Relaxed surfaces of V2Mo2O11 (Pmn21)

Miller indices refer to the conventional cell with roughly a = 26.4 Å, b = 4.2 Å, c = 3.7 Å. A slab's termination, or an adsorbate's site, needn't be the most stable one. Unless it was free, the lattice is the bulk crystal's, which may come from another functional.

A (010) slab (12 Mo, 66 O and 12 V atoms), relaxed in r2SCAN:
90
Lattice="3.7251 0 0 0 26.1453 0 0 0 26.9673" pbc="T T F"
O 3.549 1.893 7.107
O 3.549 24.252 7.107
O 0.061 5.519 7.195
O 0.061 20.626 7.195
Mo 3.533 1.865 8.768
V 0.058 5.477 8.755
V 0.058 20.669 8.755
Mo 3.533 24.28 8.768
O 0.002 0 9.096
O 0.024 3.782 9.148
O 0.024 22.363 9.148
O 1.788 1.919 9.177
O 1.922 5.902 9.162
O 1.917 9.463 9.181
O 1.917 16.682 9.181
O 1.922 20.244 9.162
O 1.788 24.227 9.177
O 0.067 7.455 9.306
O 3.704 11.268 9.317
O 1.917 13.073 9.26
O 3.704 14.877 9.317
O 0.067 18.69 9.306
V 2.005 7.716 9.726
Mo 1.709 11.234 9.741
Mo 1.709 14.911 9.741
V 2.005 18.429 9.726
O 3.595 1.843 11.324
O 1.974 7.783 11.298
O 1.974 18.362 11.298
O 3.595 24.302 11.324
O 0.089 5.456 11.42
O 1.754 11.211 11.427
O 1.754 14.934 11.427
O 0.089 20.689 11.42
Mo 3.554 1.851 13.009
V 0.091 5.431 12.995
V 0.091 20.714 12.995
Mo 3.554 24.294 13.009
O 0.047 0 13.38
O 1.822 1.868 13.399
O 0.061 3.703 13.382
O 1.948 5.766 13.397
O 1.948 20.38 13.397
O 0.061 22.442 13.382
O 1.822 24.278 13.399
O 0.085 7.307 13.57
O 1.924 9.37 13.586
O 3.685 11.205 13.569
O 1.909 13.073 13.587
O 3.685 14.94 13.569
O 1.924 16.776 13.586
O 0.085 18.838 13.57
V 1.954 7.641 13.972
Mo 1.691 11.222 13.959
Mo 1.691 14.924 13.959
V 1.954 18.504 13.972
O 3.617 1.861 15.54
O 1.951 7.617 15.547
O 1.951 18.529 15.547
O 3.617 24.284 15.54
O 1.733 11.23 15.643
O 1.733 14.916 15.643
O 0.112 5.29 15.669
O 0.112 20.856 15.669
Mo 3.572 1.838 17.226
V 0.142 5.357 17.241
V 0.142 20.789 17.241
Mo 3.572 24.307 17.226
O 1.841 1.805 17.65
O 1.841 24.341 17.65
O 0.055 0 17.708
O 1.929 5.618 17.661
O 1.929 20.528 17.661
O 0.054 3.609 17.786
O 0.06 7.171 17.806
O 1.887 9.291 17.819
O 3.65 11.154 17.79
O 3.65 14.991 17.79
O 1.887 16.855 17.819
O 0.06 18.974 17.806
O 0.054 22.536 17.786
O 1.864 13.073 17.871
V 1.92 7.596 18.212
Mo 1.67 11.208 18.199
Mo 1.67 14.938 18.199
V 1.92 18.549 18.212
O 1.924 7.553 19.772
O 1.924 18.592 19.772
O 1.686 11.18 19.86
O 1.686 14.966 19.86
